Relaxed crystal structures

MoMn2Ge5 (P-4n2), relaxed in r2SCAN:
{"group": "P-4n2", "cell": {"a": 5.851, "c": 14.473}, "sites": [["Mn", "2a", 0, 0, 0], ["Mn", "2d", 0, 0.5, 0.75], ["Mn", "4e", 0, 0, 0.3326], ["Mo", "4h", 0, 0.5, 0.0892], ["Ge", "4f", 0.1692, 0.3308, 0.25], ["Ge", "8i", 0.3425, 0.2252, 0.0521], ["Ge", "8i", 0.1537, 0.2044, 0.8492]]}
